Relaxed structures: Pnma NaMgF3(010) on P63mc ZnO(11-20)

1 cell of NaMgF3(010) on 1 of ZnO(11-20), with [001] along [0001]; the film is strained by +2.9% and −1.3% in the plane and −0.3% along its normal. The learned potential PET-MAD placed the film on the substrate, for up to three pairs of terminations. DFT then relaxed up to 6 Å on each side of the interface, with the rest of the substrate held and the rest of the film rigid, and the same atoms of each slab alone.

The interface (30 F, 10 Mg, 10 Na, 28 O and 28 Zn atoms), relaxed in r2SCAN+rVV10:
106
Lattice="5.2019 0 0 0 5.5981 0 0 0 53.76" pbc="T T F"
O 3.242 0.98 6.929
O 0.642 4.628 6.931
Zn 5.065 0.711 7.174
Zn 2.465 4.895 7.177
Zn 2.601 1.911 8.499
Zn 0 3.692 8.498
O 3.232 3.761 8.549
O 0.631 1.843 8.55
O 3.218 0.95 10.147
O 0.618 4.651 10.148
Zn 5.193 0.916 10.181
Zn 2.592 4.683 10.182
O 0.627 1.866 11.77
Zn 2.603 1.866 11.77
Zn 0.002 3.732 11.77
O 3.228 3.732 11.77
Zn 0.002 0.933 13.386
O 3.228 0.933 13.386
O 0.627 4.665 13.386
Zn 2.603 4.665 13.386
O 0.627 1.866 15.001
Zn 2.603 1.866 15.001
Zn 0.002 3.732 15.001
O 3.228 3.732 15.001
Zn 0.002 0.933 16.618
O 3.228 0.933 16.618
O 0.627 4.665 16.618
Zn 2.603 4.665 16.618
O 0.627 1.866 18.234
Zn 2.603 1.866 18.234
Zn 0.002 3.732 18.234
O 3.228 3.732 18.234
Zn 0.002 0.933 19.85
O 3.228 0.933 19.85
O 0.627 4.665 19.85
Zn 2.603 4.665 19.85
O 0.627 1.866 21.466
Zn 2.603 1.866 21.466
Zn 0.002 3.732 21.466
O 3.228 3.732 21.466
Zn 0 0.933 23.078
O 3.228 0.935 23.079
O 0.628 4.669 23.072
Zn 2.604 4.671 23.069
O 0.627 1.855 24.696
Zn 2.605 1.864 24.699
O 3.225 3.73 24.675
Zn 5.197 3.713 24.656
Zn 0.02 0.908 26.324
O 3.252 0.924 26.302
O 0.615 4.643 26.294
Zn 2.588 4.673 26.285
Zn 5.107 3.583 27.723
O 0.721 1.83 27.878
Zn 2.658 1.857 27.924
O 3.169 3.735 27.859
F 3.799 0.663 29.313
Mg 0.35 1.546 29.824
F 4.782 3.43 29.786
Mg 3.01 4.38 29.779
F 1.388 5.493 30.066
F 2.032 2.678 30.212
Na 2.878 1.266 31.743
F 5.094 1.658 31.719
Na 0.492 4.076 31.743
F 3.443 4.642 31.699
F 1.941 2.748 33.219
F 1.409 5.534 33.252
Mg 0.38 1.589 33.615
Mg 2.982 4.402 33.606
F 4.01 0.454 34.012
F 4.549 3.252 33.957
F 0.89 1.419 35.502
Na 3.076 1.931 35.503
F 2.478 4.215 35.503
Na 0.294 4.731 35.502
F 4.015 0.452 37.003
F 4.554 3.25 37.004
Mg 0.384 1.593 37.385
Mg 2.985 4.391 37.385
F 1.954 2.735 37.766
F 1.414 5.533 37.764
Na 2.895 1.257 39.268
F 5.079 1.771 39.267
Na 0.47 4.057 39.267
F 3.49 4.571 39.267
F 1.953 2.737 40.768
F 1.412 5.534 40.77
Mg 0.383 1.596 41.15
Mg 2.983 4.394 41.15
F 4.014 0.453 41.533
F 4.553 3.252 41.532
F 0.887 1.417 43.046
Na 3.082 1.938 43.027
F 2.478 4.213 43.046
Na 0.284 4.739 43.023
F 3.996 0.468 44.554
F 4.574 3.268 44.554
Mg 0.393 1.588 44.945
Mg 2.974 4.385 44.946
F 1.979 2.713 45.307
F 1.388 5.513 45.306
Na 3.03 1.209 46.649
Na 0.335 4.009 46.651
F 5.162 1.793 46.83
F 3.405 4.592 46.831

The strained slab of Pnma NaMgF3(010) alone (30 F, 10 Mg and 10 Na atoms), relaxed in r2SCAN+rVV10:
50
Lattice="5.2019 0 0 0 5.5981 0 0 0 30.72" pbc="T T F"
F 4.1 0.349 6.651
F 4.475 3.151 6.651
Mg 0.301 1.575 7.103
Mg 3.069 4.373 7.103
F 1.53 0.035 7.36
F 1.839 2.834 7.36
Na 2.855 1.3 8.888
Na 0.514 4.101 8.883
F 5.06 1.763 8.979
F 3.511 4.562 8.979
F 1.945 2.751 10.446
F 1.423 5.551 10.447
Mg 0.38 1.604 10.865
Mg 2.988 4.402 10.865
F 4.023 0.45 11.263
F 4.547 3.249 11.264
F 0.89 1.419 12.755
Na 3.076 1.931 12.756
F 2.478 4.215 12.756
Na 0.294 4.731 12.755
F 4.015 0.452 14.256
F 4.554 3.25 14.257
Mg 0.384 1.593 14.638
Mg 2.985 4.391 14.638
F 1.954 2.735 15.02
F 1.414 5.533 15.017
Na 2.895 1.257 16.521
F 5.079 1.771 16.52
Na 0.47 4.057 16.52
F 3.49 4.571 16.52
F 1.953 2.737 18.021
F 1.412 5.534 18.024
Mg 0.383 1.596 18.403
Mg 2.983 4.394 18.404
F 4.014 0.453 18.786
F 4.553 3.252 18.785
F 0.887 1.417 20.299
Na 3.082 1.938 20.28
F 2.478 4.213 20.3
Na 0.284 4.739 20.276
F 3.996 0.468 21.807
F 4.574 3.268 21.808
Mg 0.393 1.588 22.198
Mg 2.974 4.385 22.199
F 1.979 2.713 22.561
F 1.388 5.513 22.559
Na 3.03 1.209 23.902
Na 0.335 4.009 23.905
F 5.162 1.793 24.083
F 3.405 4.592 24.085

The interface (30 F, 10 Mg, 10 Na, 28 O and 28 Zn atoms), relaxed in r2SCAN+rVV10:
106
Lattice="5.2019 0 0 0 5.5981 0 0 0 53.76" pbc="T T F"
O 3.242 0.98 6.726
O 0.642 4.628 6.728
Zn 5.065 0.711 6.972
Zn 2.465 4.895 6.974
O 0.631 1.843 8.348
Zn 2.601 1.911 8.297
Zn 0 3.692 8.295
O 3.232 3.761 8.347
O 3.218 0.95 9.944
O 0.618 4.651 9.945
Zn 5.193 0.916 9.978
Zn 2.592 4.683 9.979
O 0.627 1.866 11.567
Zn 2.603 1.866 11.567
Zn 0.002 3.732 11.567
O 3.228 3.732 11.567
Zn 0.002 0.933 13.183
O 3.228 0.933 13.183
O 0.627 4.665 13.183
Zn 2.603 4.665 13.183
O 0.627 1.866 14.799
Zn 2.603 1.866 14.799
Zn 0.002 3.732 14.799
O 3.228 3.732 14.799
Zn 0.002 0.933 16.415
O 3.228 0.933 16.415
O 0.627 4.665 16.415
Zn 2.603 4.665 16.415
O 0.627 1.866 18.031
Zn 2.603 1.866 18.031
Zn 0.002 3.732 18.031
O 3.228 3.732 18.031
Zn 0.002 0.933 19.647
O 3.228 0.933 19.647
O 0.627 4.665 19.647
Zn 2.603 4.665 19.647
O 0.627 1.866 21.263
Zn 2.603 1.866 21.263
Zn 0.002 3.732 21.263
O 3.228 3.732 21.263
Zn 0.002 0.928 22.871
O 3.231 0.927 22.872
O 0.63 4.664 22.875
Zn 2.604 4.661 22.878
O 0.63 1.861 24.479
Zn 2.602 1.862 24.478
Zn 0.004 3.724 24.48
O 3.232 3.725 24.487
O 3.228 0.918 26.099
Zn 5.201 0.922 26.101
O 0.638 4.664 26.101
Zn 2.611 4.656 26.12
Zn 2.522 1.95 27.584
Zn 5.152 3.634 27.596
O 0.612 1.851 27.678
O 3.248 3.72 27.695
F 2.744 1.181 29.518
F 0.533 4.392 29.501
Na 0.254 1.037 29.683
Na 2.766 4.407 29.701
F 4.571 2.462 31.178
F 3.955 5.3 31.323
Mg 2.964 1.408 31.463
Mg 0.299 4.154 31.465
F 1.943 3.083 31.685
F 1.37 0.239 31.766
F 3.382 1.262 33.384
Na 0.412 1.681 33.361
F 5.093 3.983 33.384
Na 2.862 4.509 33.356
F 1.369 0.247 34.897
F 1.908 3.045 34.898
Mg 2.94 1.388 35.279
Mg 0.338 4.186 35.279
F 4.51 2.53 35.66
F 3.969 5.328 35.658
Na 0.248 1.052 37.162
F 2.433 1.565 37.161
Na 3.026 3.852 37.161
F 0.844 4.365 37.161
F 4.509 2.532 38.662
F 3.968 5.329 38.665
Mg 2.939 1.391 39.044
Mg 0.337 4.189 39.044
F 1.368 0.248 39.427
F 1.907 3.046 39.426
F 3.445 1.214 40.927
Na 0.43 1.726 40.928
F 5.033 4.01 40.928
Na 2.849 4.526 40.927
F 1.378 0.244 42.423
F 1.901 3.041 42.422
Mg 2.938 1.397 42.815
Mg 0.341 4.195 42.815
F 4.499 2.547 43.234
F 3.979 5.345 43.23
F 2.419 1.553 44.703
F 0.857 4.353 44.702
Na 0.212 1.089 44.783
Na 3.064 3.888 44.78
F 4.392 2.629 46.331
F 4.083 5.425 46.334
Mg 2.857 1.37 46.579
Mg 0.421 4.169 46.577
F 1.456 0.141 47.042
F 1.816 2.935 47.049

The strained slab of Pnma NaMgF3(010) alone (30 F, 10 Mg and 10 Na atoms), relaxed in r2SCAN+rVV10:
50
Lattice="5.2019 0 0 0 5.5981 0 0 0 30.72" pbc="T T F"
F 2.519 1.582 6.636
F 0.77 4.38 6.636
Na 0.395 0.994 6.802
Na 2.894 3.794 6.803
F 4.55 2.485 8.164
F 3.942 5.285 8.162
Mg 2.954 1.368 8.517
Mg 0.336 4.167 8.517
F 1.354 0.251 8.913
F 1.935 3.05 8.914
F 3.446 1.195 10.422
Na 0.437 1.717 10.431
F 5.043 3.993 10.421
Na 2.85 4.515 10.438
F 1.373 0.235 11.935
F 1.912 3.032 11.937
Mg 2.944 1.375 12.318
Mg 0.343 4.174 12.318
F 4.514 2.517 12.699
F 3.974 5.315 12.697
Na 0.253 1.039 14.2
F 2.437 1.553 14.199
Na 3.03 3.839 14.199
F 0.848 4.353 14.2
F 4.513 2.519 15.7
F 3.972 5.316 15.703
Mg 2.943 1.378 16.082
Mg 0.341 4.176 16.083
F 1.372 0.236 16.465
F 1.911 3.034 16.464
F 3.45 1.202 17.965
Na 0.434 1.713 17.966
F 5.037 3.997 17.966
Na 2.854 4.513 17.965
F 1.382 0.231 19.461
F 1.905 3.029 19.461
Mg 2.942 1.385 19.854
Mg 0.346 4.183 19.854
F 4.503 2.534 20.272
F 3.984 5.332 20.268
F 2.423 1.541 21.741
F 0.861 4.341 21.741
Na 0.216 1.076 21.821
Na 3.069 3.875 21.819
F 4.396 2.616 23.37
F 4.088 5.412 23.373
Mg 2.861 1.358 23.617
Mg 0.425 4.157 23.616
F 1.46 0.129 24.081
F 1.821 2.922 24.087
